Relaxed structures from a DFT study of a vacancy of Hf next to a vacancy of O in HfO2 (Pca21); on the O site with 3 Hf at a mean 2.10 Å

They can include metastable forms, forms that only their symmetry keeps from distorting, and reference structures, such as a clean host or a free molecule. Many lattices were held, and may come from another functional. Learned potentials proposed many of the starting structures, and made any amorphous part.

A supercell with the defect (47 Hf and 95 O atoms, charge -1, net moment 1 μB), relaxed in HSE06:
142
Lattice="-5.2461 -10.0602 5.0588 -5.2461 5.0301 -10.1176 5.2461 -5.0301 -10.1176" pbc="T T T"
Hf -0.187 -1.159 -17.699
O -1.417 -4.848 -16.446
O -1.345 0.25 -16.418
O -0.706 -2.148 -15.905
O -3.288 -2.928 -15.821
Hf -2.453 -6.197 -15.177
Hf 0.116 -3.815 -15.171
Hf -2.498 -1.127 -15.178
O -3.837 -5.243 -13.906
O -1.224 -4.851 -13.922
O -1.179 0.163 -13.906
O -3.769 -0.25 -13.813
O -1.892 -7.225 -13.386
O 0.711 -2.835 -13.376
O -4.519 -7.89 -13.344
O -4.541 -2.862 -13.342
O -1.881 -2.199 -13.327
Hf -2.784 -8.888 -12.622
Hf -5.437 -6.209 -12.629
Hf -0.193 -6.206 -12.637
Hf -2.815 -3.846 -12.645
Hf 2.43 -3.805 -12.63
Hf -0.17 -1.176 -12.623
Hf -2.748 1.071 -12.649
O -3.999 -10.274 -11.376
O -1.381 -9.903 -11.387
O -4.045 -5.212 -11.383
O 1.208 -5.209 -11.397
O -1.409 -4.853 -11.405
O 3.813 -4.823 -11.37
O -1.398 0.184 -11.358
O -4 -0.239 -11.311
O -0.708 -7.225 -10.876
O 1.908 -2.83 -10.865
O -3.321 -7.898 -10.84
O -5.933 -7.187 -10.811
O -3.306 -2.891 -10.794
O -5.958 -2.17 -10.839
O -0.7 -2.148 -10.802
O -3.321 2.181 -10.831
Hf -2.441 -11.228 -10.109
Hf -5.061 -8.893 -10.114
Hf 0.215 -8.867 -10.103
Hf -2.444 -6.202 -10.108
Hf 2.762 -6.192 -10.057
Hf 0.168 -3.866 -10.124
Hf -5.089 -3.849 -10.118
Hf -2.46 -1.196 -10.086
Hf -5.074 1.19 -10.142
O -3.808 -10.233 -8.854
O -1.181 -9.891 -8.876
O -3.861 -5.24 -8.865
O 1.37 -5.162 -8.883
O -1.228 -4.829 -8.899
O -6.441 0.194 -8.855
O 4.036 -4.854 -8.845
O -6.49 -4.824 -8.84
O -3.813 -0.172 -8.812
O -1.194 0.238 -8.847
O -1.898 -7.229 -8.363
O 0.701 -2.821 -8.355
O -1.907 -12.211 -8.306
O -4.555 -7.889 -8.289
O 0.718 -7.873 -8.308
O -7.206 -7.24 -8.333
O 3.322 -7.196 -8.265
O -4.538 -2.841 -8.321
O -7.174 -2.164 -8.291
O -1.863 -2.166 -8.259
O -4.508 2.17 -8.281
Hf -0.092 -1.093 -7.738
Hf -0.161 -11.22 -7.587
Hf -2.782 -8.861 -7.581
Hf 2.436 -8.871 -7.558
Hf -5.446 -6.197 -7.602
Hf -8.059 -3.859 -7.587
Hf -2.787 -3.884 -7.614
Hf -5.421 -1.166 -7.591
Hf -2.806 1.175 -7.55
Hf -0.158 -6.14 -7.514
Hf 2.367 -3.843 -7.474
O -1.53 -4.972 -6.452
O 1.408 -5.414 -6.428
O 1.208 -10.256 -6.323
O -4.029 -10.226 -6.323
O -1.402 -9.88 -6.336
O -9.292 -5.184 -6.289
O -4.102 -5.165 -6.348
O -6.689 -4.835 -6.322
O -4.078 -0.164 -6.292
O -1.396 -0.172 -6.279
O 1.869 -2.728 -5.89
O -0.7 -12.239 -5.794
O -3.329 -7.855 -5.795
O -5.975 -7.185 -5.788
O -0.689 -7.223 -5.77
O -8.571 -2.849 -5.781
O -3.216 -2.849 -5.789
O -5.926 -2.167 -5.786
O -3.3 2.127 -5.742
Hf -2.417 -11.242 -5.052
Hf -5.039 -8.833 -5.087
Hf -5.069 -3.853 -5.065
Hf 0.163 -13.895 -5.001
Hf 0.186 -8.877 -5.028
Hf -7.695 -6.164 -5.041
Hf -2.398 -6.145 -5.046
Hf -2.627 -1.144 -4.933
O -3.821 -10.225 -3.817
O -1.21 -9.883 -3.794
O -9.071 -5.205 -3.777
O -3.889 -5.224 -3.813
O -6.453 -4.833 -3.802
O -3.898 -0.146 -3.763
O -1.29 0.234 -3.784
O -1.337 -4.885 -3.738
O -1.887 -12.254 -3.285
O -4.527 -7.885 -3.255
O -7.165 -7.204 -3.259
O -1.884 -7.242 -3.254
O -4.447 -2.791 -3.325
O -1.806 -2.181 -3.312
Hf -0.151 -6.114 -2.59
Hf -2.749 -3.902 -2.578
Hf -2.77 -8.856 -2.51
Hf -5.413 -6.208 -2.536
O 0.672 -2.958 -2.541
Hf -0.245 -1.089 -2.427
O -4.087 -10.222 -1.287
O -1.429 -9.884 -1.266
O -4.002 -5.23 -1.279
O -1.373 -4.809 -1.241
O -5.987 -7.302 -0.78
O -3.332 -7.9 -0.686
O -3.311 -2.849 -0.736
O -0.723 -2.088 -0.583
Hf -2.477 -11.284 -0.006
Hf -5.077 -8.914 0.024
Hf -2.418 -6.2 0.002
O -3.914 -10.328 1.286
O -3.821 -5.219 1.264
O -4.547 -7.91 1.801
